Relaxed structures: Fm-3m BaF2(110) on Pnnm FeSe2(101)

4 cells of BaF2(110) on 3 of FeSe2(101), with [001] along [10-1]; the film is strained by −1.0% and −3.2% in the plane and +2.0% along its normal. The learned potential PET-MAD placed the film on the substrate, for up to three pairs of terminations. DFT then relaxed up to 6 Å on each side of the interface, with the rest of the substrate held and the rest of the film rigid, and the same atoms of each slab alone.

The interface (36 Ba, 72 F, 48 Fe and 96 Se atoms), relaxed in r2SCAN+rVV10:
252
Lattice="0 5.9593 0 -17.2348 0 0 0 0 56" pbc="T T F"
Se -15.129 2.134 7.059
Se -9.384 2.134 7.059
Se -3.639 2.134 7.059
Se -16.48 5.115 7.056
Se -10.735 5.115 7.056
Se -4.99 5.115 7.056
Fe -14.444 0.012 7.782
Fe -8.699 0.012 7.782
Fe -2.954 0.012 7.782
Fe -17.157 2.991 7.781
Fe -11.412 2.991 7.781
Fe -5.667 2.991 7.781
Se -12.255 0.79 8.157
Se -6.51 0.79 8.157
Se -0.765 0.79 8.157
Se -13.603 3.77 8.155
Se -7.859 3.77 8.155
Se -2.114 3.77 8.155
Se -15.124 0.094 9.907
Se -9.379 0.094 9.907
Se -3.634 0.094 9.907
Se -16.477 3.074 9.906
Se -10.732 3.074 9.906
Se -4.987 3.074 9.906
Fe -11.488 0.926 10.467
Fe -5.743 0.926 10.467
Fe 0.002 0.926 10.467
Fe -14.365 3.907 10.467
Fe -8.62 3.907 10.467
Fe -2.875 3.907 10.467
Se -13.606 1.742 11.08
Se -7.861 1.742 11.08
Se -2.116 1.742 11.08
Se -12.249 4.72 11.081
Se -6.504 4.72 11.081
Se -0.759 4.72 11.081
Se -16.485 0.949 12.715
Se -10.74 0.949 12.715
Se -4.995 0.949 12.715
Se -15.113 3.929 12.715
Se -9.368 3.929 12.715
Se -3.623 3.929 12.715
Fe -14.362 1.764 13.325
Fe -8.617 1.764 13.325
Fe -2.873 1.764 13.325
Fe -11.49 4.744 13.325
Fe -5.745 4.744 13.325
Fe 0 4.744 13.325
Se -12.24 2.579 13.935
Se -6.495 2.579 13.935
Se -0.75 2.579 13.935
Se -13.612 5.559 13.935
Se -7.867 5.559 13.935
Se -2.122 5.559 13.935
Se -15.113 1.788 15.574
Se -9.368 1.788 15.574
Se -3.623 1.788 15.574
Se -16.485 4.768 15.574
Se -10.74 4.768 15.574
Se -4.995 4.768 15.574
Fe -11.49 2.603 16.184
Fe -5.745 2.603 16.184
Fe 0 2.603 16.184
Fe -14.362 5.583 16.184
Fe -8.617 5.583 16.184
Fe -2.873 5.583 16.184
Se -12.24 0.439 16.795
Se -6.495 0.439 16.795
Se -0.75 0.439 16.795
Se -13.612 3.418 16.795
Se -7.867 3.418 16.795
Se -2.122 3.418 16.795
Se -16.485 2.627 18.433
Se -10.74 2.627 18.433
Se -4.995 2.627 18.433
Se -15.113 5.607 18.433
Se -9.368 5.607 18.433
Se -3.623 5.607 18.433
Fe -11.49 0.463 19.043
Fe -5.745 0.463 19.043
Fe 0 0.463 19.043
Fe -14.362 3.442 19.043
Fe -8.617 3.442 19.043
Fe -2.873 3.442 19.043
Se -13.612 1.278 19.654
Se -7.867 1.278 19.654
Se -2.122 1.278 19.654
Se -12.24 4.257 19.654
Se -6.495 4.257 19.654
Se -0.75 4.257 19.654
Se -16.485 0.487 21.292
Se -10.74 0.487 21.292
Se -4.995 0.487 21.292
Se -15.113 3.466 21.292
Se -9.368 3.466 21.292
Se -3.623 3.466 21.292
Fe -14.362 1.302 21.902
Fe -8.617 1.302 21.902
Fe -2.873 1.302 21.902
Fe -11.49 4.281 21.902
Fe -5.745 4.281 21.902
Fe 0 4.281 21.902
Se -12.24 2.117 22.513
Se -6.495 2.117 22.513
Se -0.75 2.117 22.513
Se -13.612 5.096 22.513
Se -7.867 5.096 22.513
Se -2.122 5.096 22.513
Se -15.119 1.329 24.151
Se -9.374 1.332 24.152
Se -3.631 1.33 24.15
Se -16.476 4.308 24.15
Se -10.733 4.31 24.151
Se -4.989 4.31 24.151
Fe -11.495 2.138 24.755
Fe -5.751 2.142 24.756
Fe -0.002 2.136 24.751
Fe -14.358 5.118 24.756
Fe -8.615 5.122 24.756
Fe -2.869 5.118 24.752
Se -12.256 0.014 25.334
Se -6.507 0.013 25.336
Se -0.76 0.01 25.33
Se -13.597 2.994 25.332
Se -7.855 2.997 25.335
Se -2.104 2.994 25.323
Se -16.469 2.27 27.085
Se -10.725 2.27 27.078
Se -4.985 2.269 27.082
Se -15.133 5.242 27.08
Se -9.391 5.237 27.073
Se -3.646 5.241 27.07
Fe -2.799 3.056 27.434
Fe -11.564 0.067 27.457
Fe -5.817 0.064 27.463
Fe -0.075 0.061 27.456
Fe -14.281 3.055 27.455
Fe -8.547 3.052 27.457
Se -13.591 0.975 28.144
Se -7.848 0.958 28.118
Se -2.104 0.965 28.11
Se -6.529 3.945 28.172
Se -12.259 3.954 28.17
Se -0.784 3.951 28.163
F -4.957 0.514 31.14
F -9.231 3.464 31.097
F -0.6 0.483 31.163
F -13.605 3.449 31.168
F -13.529 0.575 31.327
F -9.272 0.594 31.26
Ba -2.785 1.947 31.343
Ba -15.709 1.96 31.278
Ba -11.402 2.024 31.251
Ba -7.082 2.005 31.3
F -0.636 3.349 31.345
F -4.894 3.394 31.267
Ba -9.251 4.976 33.32
Ba -4.942 4.965 33.345
F -15.714 0.52 33.411
F -11.395 0.543 33.399
F -7.085 0.531 33.411
F -2.782 0.505 33.436
F -15.693 3.427 33.407
F -11.39 3.445 33.38
F -2.79 3.447 33.449
F -7.104 3.458 33.417
Ba -13.55 4.957 33.356
Ba -0.618 4.953 33.366
F -13.55 0.464 35.62
F -9.244 0.463 35.61
F -4.94 0.472 35.621
F -0.626 0.471 35.629
Ba -15.703 1.981 35.639
Ba -11.395 1.982 35.63
Ba -7.096 1.987 35.64
F -13.546 3.494 35.627
F -9.251 3.505 35.611
F -4.944 3.503 35.619
F -0.621 3.496 35.629
Ba -2.784 1.986 35.652
F -15.708 0.516 37.851
F -11.399 0.516 37.851
F -7.09 0.516 37.851
F -2.781 0.516 37.851
F -15.708 3.452 37.851
F -11.399 3.452 37.851
F -7.09 3.452 37.851
F -2.782 3.452 37.851
Ba -13.553 4.964 37.851
Ba -9.245 4.964 37.851
Ba -4.936 4.964 37.851
Ba -0.627 4.964 37.851
F -13.553 0.473 40.072
F -9.245 0.473 40.072
F -4.936 0.473 40.072
F -0.627 0.473 40.072
Ba -15.708 1.984 40.072
Ba -11.399 1.984 40.072
Ba -7.091 1.984 40.072
Ba -2.782 1.984 40.072
F -13.553 3.495 40.072
F -9.245 3.495 40.072
F -4.936 3.495 40.072
F -0.627 3.495 40.072
F -15.708 0.516 42.292
F -11.399 0.516 42.292
F -7.09 0.516 42.292
F -2.781 0.516 42.292
F -15.708 3.452 42.292
F -11.399 3.452 42.292
F -7.09 3.452 42.292
F -2.782 3.452 42.292
Ba -13.553 4.964 42.292
Ba -9.245 4.964 42.292
Ba -4.936 4.964 42.292
Ba -0.627 4.964 42.292
F -13.553 0.468 44.531
F -9.244 0.468 44.531
F -4.935 0.468 44.531
F -0.627 0.468 44.531
Ba -15.71 1.984 44.506
Ba -11.401 1.984 44.506
Ba -7.092 1.984 44.506
Ba -2.784 1.984 44.506
F -13.554 3.5 44.53
F -9.246 3.5 44.53
F -4.937 3.5 44.53
F -0.628 3.5 44.53
F -15.71 0.527 46.742
F -11.401 0.527 46.742
F -7.093 0.527 46.742
F -2.784 0.527 46.742
F -15.709 3.441 46.741
F -11.4 3.441 46.741
F -7.091 3.441 46.741
F -2.783 3.441 46.741
Ba -13.557 4.964 46.802
Ba -9.248 4.964 46.802
Ba -4.939 4.964 46.802
Ba -0.63 4.964 46.802
F -13.553 0.562 48.929
F -9.245 0.562 48.929
F -4.936 0.562 48.929
F -0.627 0.562 48.929
Ba -15.71 1.983 48.851
Ba -11.401 1.983 48.851
Ba -7.092 1.983 48.851
Ba -2.783 1.983 48.851
F -13.554 3.401 48.919
F -9.245 3.401 48.919
F -4.937 3.401 48.919
F -0.628 3.401 48.919

The strained slab of Fm-3m BaF2(110) alone (36 Ba and 72 F atoms), relaxed in r2SCAN+rVV10:
108
Lattice="0 5.9593 0 -17.2348 0 0 0 0 30.72" pbc="T T F"
F -13.556 0.557 6.515
F -9.248 0.558 6.515
F -4.939 0.559 6.515
F -0.631 0.558 6.515
F -13.557 3.418 6.518
F -9.248 3.419 6.518
F -4.939 3.419 6.518
F -0.63 3.418 6.518
Ba -15.711 1.988 6.574
Ba -11.403 1.988 6.574
Ba -7.094 1.99 6.574
Ba -2.785 1.99 6.574
Ba -13.557 4.968 8.635
Ba -9.249 4.969 8.635
Ba -4.94 4.97 8.635
Ba -0.631 4.969 8.636
F -15.711 0.535 8.691
F -11.402 0.535 8.691
F -7.093 0.536 8.691
F -2.785 0.537 8.692
F -15.711 3.443 8.692
F -11.402 3.443 8.692
F -7.093 3.444 8.692
F -2.784 3.445 8.691
F -13.556 0.474 10.906
F -9.247 0.474 10.906
F -4.938 0.474 10.906
F -0.63 0.474 10.906
Ba -15.711 1.989 10.93
Ba -11.402 1.99 10.929
Ba -7.093 1.99 10.929
Ba -2.785 1.989 10.929
F -13.556 3.505 10.906
F -9.247 3.506 10.906
F -4.938 3.505 10.906
F -0.63 3.505 10.906
F -15.71 0.521 13.141
F -11.401 0.521 13.141
F -7.092 0.521 13.141
F -2.783 0.521 13.141
F -15.71 3.458 13.141
F -11.401 3.458 13.141
F -7.092 3.458 13.141
F -2.783 3.458 13.141
Ba -13.555 4.969 13.14
Ba -9.247 4.969 13.14
Ba -4.938 4.969 13.14
Ba -0.629 4.969 13.14
F -13.555 0.478 15.361
F -9.246 0.478 15.361
F -4.938 0.478 15.361
F -0.629 0.478 15.361
Ba -15.71 1.99 15.361
Ba -11.401 1.99 15.361
Ba -7.092 1.99 15.361
Ba -2.784 1.99 15.361
F -13.555 3.501 15.361
F -9.246 3.501 15.361
F -4.938 3.501 15.361
F -0.629 3.501 15.361
F -15.71 0.521 17.581
F -11.401 0.521 17.581
F -7.092 0.521 17.581
F -2.783 0.521 17.581
F -15.71 3.458 17.582
F -11.401 3.458 17.582
F -7.092 3.458 17.582
F -2.783 3.458 17.582
Ba -13.555 4.969 17.581
Ba -9.247 4.969 17.581
Ba -4.938 4.969 17.581
Ba -0.629 4.969 17.581
F -13.555 0.474 19.82
F -9.246 0.474 19.82
F -4.937 0.474 19.82
F -0.629 0.474 19.82
Ba -15.711 1.99 19.795
Ba -11.403 1.99 19.795
Ba -7.094 1.99 19.795
Ba -2.785 1.99 19.795
F -13.556 3.505 19.82
F -9.248 3.505 19.82
F -4.939 3.505 19.82
F -0.63 3.505 19.82
F -15.712 0.533 22.031
F -11.403 0.533 22.031
F -7.094 0.533 22.031
F -2.786 0.533 22.031
F -15.71 3.447 22.03
F -11.402 3.447 22.03
F -7.093 3.447 22.03
F -2.784 3.447 22.03
Ba -13.558 4.97 22.092
Ba -9.25 4.97 22.092
Ba -4.941 4.97 22.092
Ba -0.632 4.97 22.092
Ba -15.711 1.989 24.14
Ba -11.403 1.989 24.14
Ba -7.094 1.989 24.14
Ba -2.785 1.989 24.14
F -13.555 0.568 24.219
F -9.247 0.568 24.219
F -4.938 0.568 24.219
F -0.629 0.568 24.219
F -13.556 3.406 24.209
F -9.247 3.406 24.209
F -4.939 3.406 24.209
F -0.63 3.406 24.209
